Relaxed crystal structures

Ca2CoWO6 (P21/c), relaxed in PBE:
{"group": "P2_1/n", "cell": {"a": 5.429, "b": 5.62, "c": 7.75, "beta": 90.37}, "sites": [["Ca", "4e", 0.9861, 0.0557, 0.2526], ["Co", "2b", 0.5, 0, 0], ["W", "2c", 0.5, 0, 0.5], ["O", "4e", 0.0934, 0.4701, 0.2409], ["O", "4e", 0.7117, 0.3054, 0.0446], ["O", "4e", 0.1894, 0.2172, 0.9481]]}

Pb2CoWO6 (R3), relaxed in PBE:
{"group": "R3", "cell": {"a": 5.709, "c": 13.903}, "sites": [["Pb", "3a", 0, 0, 0.275], ["Pb", "3a", 0, 0, 0.7701], ["Co", "3a", 0, 0, 0.0151], ["W", "3a", 0, 0, 0.5118], ["O", "9b", 0.1291, 0.3544, 0.0917], ["O", "9b", 0.8706, 0.654, 0.9204]]}

Co2Mn2W3O13 (Cmm2), relaxed in PBE:
{"group": "Cmm2", "cell": {"a": 12.106, "b": 11.942, "c": 8.425}, "sites": [["O", "2a", 0, 0, 0], ["Co", "4d", 0.1394, 0, 0.137], ["Mn", "4e", 0, 0.148, 0.8566], ["W", "2a", 0, 0, 0.4943], ["W", "4c", 0.25, 0.25, -0.0057], ["O", "4d", 0.117, 0, 0.3652], ["O", "4e", 0, 0.1195, 0.6236], ["O", "8f", 0.2375, 0.1265, 0.1136], ["O", "8f", 0.1278, 0.2539, 0.8746]]}

CoWO2F4 (C2), relaxed in PBE:
{"group": "C2", "cell": {"a": 9.55, "b": 5.707, "c": 9.565, "beta": 105.89}, "sites": [["Co", "2a", 0, 0, 0], ["Co", "2b", 0, 0.4011, 0.5], ["W", "4c", 0.2624, 0.4031, 0.2345], ["O", "4c", 0.1332, 0.2032, 0.1336], ["O", "4c", 0.882, 0.9107, 0.123], ["F", "4c", 0.1474, 0.42, 0.3865], ["F", "4c", 0.8862, 1.1398, 0.3732], ["F", "4c", 0.1545, 0.6739, 0.1551], ["F", "4c", 0.377, 0.1728, 0.3681]]}

CoWOF6 (Cmc21), relaxed in PBE:
{"group": "Cmc2_1", "cell": {"a": 6.449, "b": 10.496, "c": 7.766}, "sites": [["Co", "4a", 0, 0.1958, 0.006], ["W", "4a", 0, 0.8041, 0.0294], ["O", "4a", 0, 0.8135, 0.2526], ["F", "4a", 0, 0.7907, 0.7705], ["F", "4a", 0, 0.9882, -0.0031], ["F", "8b", 0.2919, 0.8563, -0.0008], ["F", "8b", 0.1788, 0.6511, 1.0267]]}

CoWOF6 (Cm), relaxed in PBE:
{"group": "Cm", "cell": {"a": 11.077, "b": 6.522, "c": 3.857, "beta": 91.13}, "sites": [["Co", "2a", 0.196, 0, 0], ["W", "2a", 0.8901, 0, 0.0371], ["O", "2a", 0.8932, 0, 0.4964], ["F", "2a", 0.1957, 0, 0.5007], ["F", "2a", 0.7215, 0, -0.0325], ["F", "4b", 0.8411, 0.2898, 1.0114], ["F", "4b", 0.5353, 0.325, -0.0032]]}

CoWOF6 (Imm2), relaxed in PBE:
{"group": "Imm2", "cell": {"a": 6.508, "b": 10.471, "c": 7.75}, "sites": [["Co", "4d", 0, 0.1842, 0.006], ["W", "4d", 0, 0.8008, 0.5285], ["O", "4d", 0, 0.8164, 0.7515], ["F", "4d", 0, 0.794, 0.2696], ["F", "2a", 0, 0, 0.0101], ["F", "2a", 0, 0, 0.4957], ["F", "8e", 0.2163, 0.3561, -0.0017], ["F", "8e", 0.3257, 0.1491, 0.026]]}

CoWN2 (P63/mmc), relaxed in PBE:
{"group": "P6_3/mmc", "cell": {"a": 2.892, "c": 10.711}, "sites": [["Co", "2a", 0, 0, 0], ["W", "2b", 0, 0, 0.25], ["N", "4f", "1/3", "2/3", 0.1294]]}
